Relaxed point defects in HfTi5C5 (C2/m)

Each is one defect in a periodic cell, named by the atoms that it adds and removes. Nearby atoms may have rearranged, and its site needn't be the most stable one. Unless it was free, the lattice is the bulk crystal's, which may come from another functional.

Mo in place of one Hf atom (C30Hf5MoTi30), relaxed in r2SCAN:
66
Lattice="-2.9369 6.596 -5.8984 -5.8739 0 -11.7967 -9.8128 0 -0.0032" pbc="T T T"
C -12.72 4.397 -15.673
Ti -14.7 4.402 -14.75
C -16.681 4.394 -13.828
Ti -6.96 2.196 -13.745
Ti -11.871 4.393 -13.749
C -8.769 2.192 -12.811
C -13.683 4.396 -12.817
Ti -13.717 2.182 -12.698
Ti -8.797 4.395 -12.701
Hf -10.78 2.196 -11.798
C -5.874 2.151 -11.797
C -10.78 4.395 -11.798
Hf -5.874 4.384 -11.797
Ti -12.787 0 -10.9
Ti -7.844 2.182 -10.899
Ti -12.763 4.395 -10.896
C -7.835 0 -10.802
C -12.791 2.192 -10.785
C -7.877 4.396 -10.78
Ti -9.662 0 -9.858
Ti -14.601 2.196 -9.851
C -4.896 0 -9.815
C -9.783 2.199 -9.774
Ti -9.69 4.393 -9.848
C -4.879 4.394 -9.769
Ti -6.849 0 -8.874
Ti -11.763 2.194 -8.852
Ti -6.861 4.402 -8.847
C -8.83 0 -7.929
Ti -4.034 0 -7.861
C -13.744 2.202 -7.93
Ti -8.934 2.203 -7.85
C -8.841 4.397 -7.924
Ti -4.023 4.4 -7.847
C -5.839 0 -6.919
C -10.746 2.2 -6.918
C -5.832 4.404 -6.913
Ti -10.768 0 -6.801
Ti -5.86 2.201 -6.802
Ti -10.78 4.414 -6.799
Hf -7.843 0 -5.9
C -2.937 0 -5.898
C -7.843 2.201 -5.9
Hf -2.937 2.212 -5.898
Hf -7.843 4.4 -5.9
C -2.937 4.445 -5.898
Ti -4.919 0 -4.999
Ti -9.826 2.201 -4.998
Ti -4.907 4.414 -5.001
C -9.848 0 -4.881
C -4.94 2.2 -4.882
C -9.854 4.404 -4.887
Ti -11.664 4.4 -3.953
Ti -11.653 0 -3.939
C -6.857 0 -3.871
Ti -6.753 2.203 -3.95
C -1.942 2.202 -3.87
Ti -8.838 0 -2.926
Ti -3.924 2.194 -2.948
C -10.791 0 -1.985
C -5.904 2.199 -2.026
Ti -6.025 0 -1.941
C -7.851 0 -0.998
Ti -2.9 0 -0.9
C -4.906 0 -0.002
Mo 0 0 0

Mo in place of one Ti atom (C30Hf6MoTi29), relaxed in r2SCAN:
66
Lattice="-2.9369 6.596 -5.8984 -5.8739 0 -11.7967 -9.8128 0 -0.0032" pbc="T T T"
C -12.72 4.398 -15.67
Ti -14.702 4.436 -14.75
C -16.674 4.399 -13.827
Ti -11.867 4.398 -13.75
Ti -6.962 2.201 -13.744
C -8.772 2.204 -12.812
C -13.677 4.403 -12.814
Ti -13.699 2.195 -12.698
Ti -8.794 4.399 -12.702
Hf -5.877 0.002 -11.794
C -15.684 2.202 -11.799
Hf -10.778 2.203 -11.797
Hf -15.682 4.4 -11.799
C -10.775 4.4 -11.799
Mo -12.771 0.002 -10.917
Ti -7.853 2.203 -10.889
Ti -12.759 4.38 -10.895
C -7.878 0.002 -10.778
C -12.781 2.214 -10.785
C -7.874 4.397 -10.781
Ti -9.688 0.002 -9.84
C -4.87 0.002 -9.778
Ti -14.596 2.201 -9.844
C -9.784 2.202 -9.771
Ti -9.688 4.399 -9.847
C -4.88 4.399 -9.767
Ti -11.765 2.165 -8.851
Ti -6.843 0.002 -8.85
Ti -6.856 4.414 -8.847
C -8.836 0.002 -7.923
C -13.737 2.202 -7.929
Ti -8.931 2.202 -7.852
C -8.838 4.399 -7.923
Ti -4.01 0.002 -7.848
Ti -4.025 4.399 -7.846
C -5.832 0.002 -6.915
C -10.74 2.197 -6.916
C -5.835 4.396 -6.914
Ti -10.751 0.002 -6.782
Ti -5.857 2.201 -6.803
Ti -10.762 4.405 -6.799
C -12.743 0.002 -5.906
Hf -7.837 0.002 -5.895
Hf -12.745 2.2 -5.9
C -7.838 2.2 -5.9
C -12.747 4.399 -5.9
Hf -7.841 4.397 -5.899
Ti -4.914 0.002 -4.998
Ti -9.822 2.22 -4.996
Ti -4.917 4.397 -4.991
C -9.841 0.002 -4.879
C -4.937 2.203 -4.882
C -9.844 4.387 -4.887
Ti -11.647 0.002 -3.947
C -6.843 0.002 -3.876
Ti -6.751 2.202 -3.948
C -1.943 2.201 -3.869
Ti -11.659 4.399 -3.946
Ti -8.809 0.002 -2.925
Ti -3.919 2.186 -2.949
C -10.812 0.002 -2.027
Ti -5.987 0.002 -1.962
C -5.901 2.201 -2.024
C -7.813 0.002 -1.029
Ti -2.928 0.002 -0.893
C -4.909 0.002 -0.004

Mo in place of one C atom (C29Hf6MoTi30), relaxed in r2SCAN:
66
Lattice="-2.9369 6.596 -5.8984 -5.8739 0 -11.7967 -9.8128 0 -0.0032" pbc="T T T"
Ti -17.574 4.418 -15.71
C -12.752 4.398 -15.658
Ti -14.673 4.23 -14.763
C -6.92 4.492 -13.793
Ti -6.988 2.18 -13.738
Ti -11.88 4.387 -13.726
C -8.81 2.172 -12.796
C -13.695 4.382 -12.796
Ti -13.74 2.206 -12.677
Ti -8.87 4.261 -12.665
Hf -5.909 0 -11.785
Hf -10.827 2.189 -11.785
C -5.908 2.197 -11.779
C -10.785 4.399 -11.797
Hf -5.917 4.408 -11.795
Ti -12.783 0 -10.961
Ti -7.895 2.193 -10.876
Ti -12.802 4.391 -10.879
C -7.945 0 -10.794
C -12.817 2.21 -10.776
C -7.907 4.36 -10.733
Ti -9.801 0 -9.826
Ti -14.637 2.178 -9.812
C -9.815 2.198 -9.76
Ti -9.715 4.388 -9.826
C -4.9 4.403 -9.759
C -4.899 0 -9.676
Ti -7.04 0 -8.941
Ti -11.736 2.366 -8.865
Ti -6.892 4.412 -8.846
Ti -12.821 0 -8.329
C -8.854 0 -7.909
C -3.983 2.104 -7.895
C -8.87 4.401 -7.908
Ti -8.943 2.209 -7.827
Ti -4.051 4.416 -7.839
Mo -4.891 0 -7.426
C -10.758 2.214 -6.898
C -5.873 4.424 -6.897
Ti -10.698 0 -6.762
Ti -5.933 2.335 -6.767
Ti -10.803 4.39 -6.779
C -3.018 0 -6.002
Hf -7.836 0 -5.882
C -7.848 2.197 -5.899
Hf -2.98 2.188 -5.897
Hf -7.89 4.407 -5.887
C -2.971 4.399 -5.881
Ti -9.865 2.205 -4.981
Ti -4.958 4.403 -4.978
C -9.817 0 -4.865
C -9.88 4.386 -4.877
Ti -4.914 0 -4.76
C -4.97 2.236 -4.835
Ti -11.662 0 -3.941
C -6.871 0 -3.868
Ti -6.778 2.208 -3.927
C -1.963 2.193 -3.861
Ti -8.841 0 -2.938
Ti -3.955 2.184 -2.947
C -1.025 0 -2.014
C -5.933 2.195 -2.01
Ti -6.037 0 -1.939
C -7.854 0 -1.019
Ti -2.968 0 -0.899
C -4.94 0 -0.001
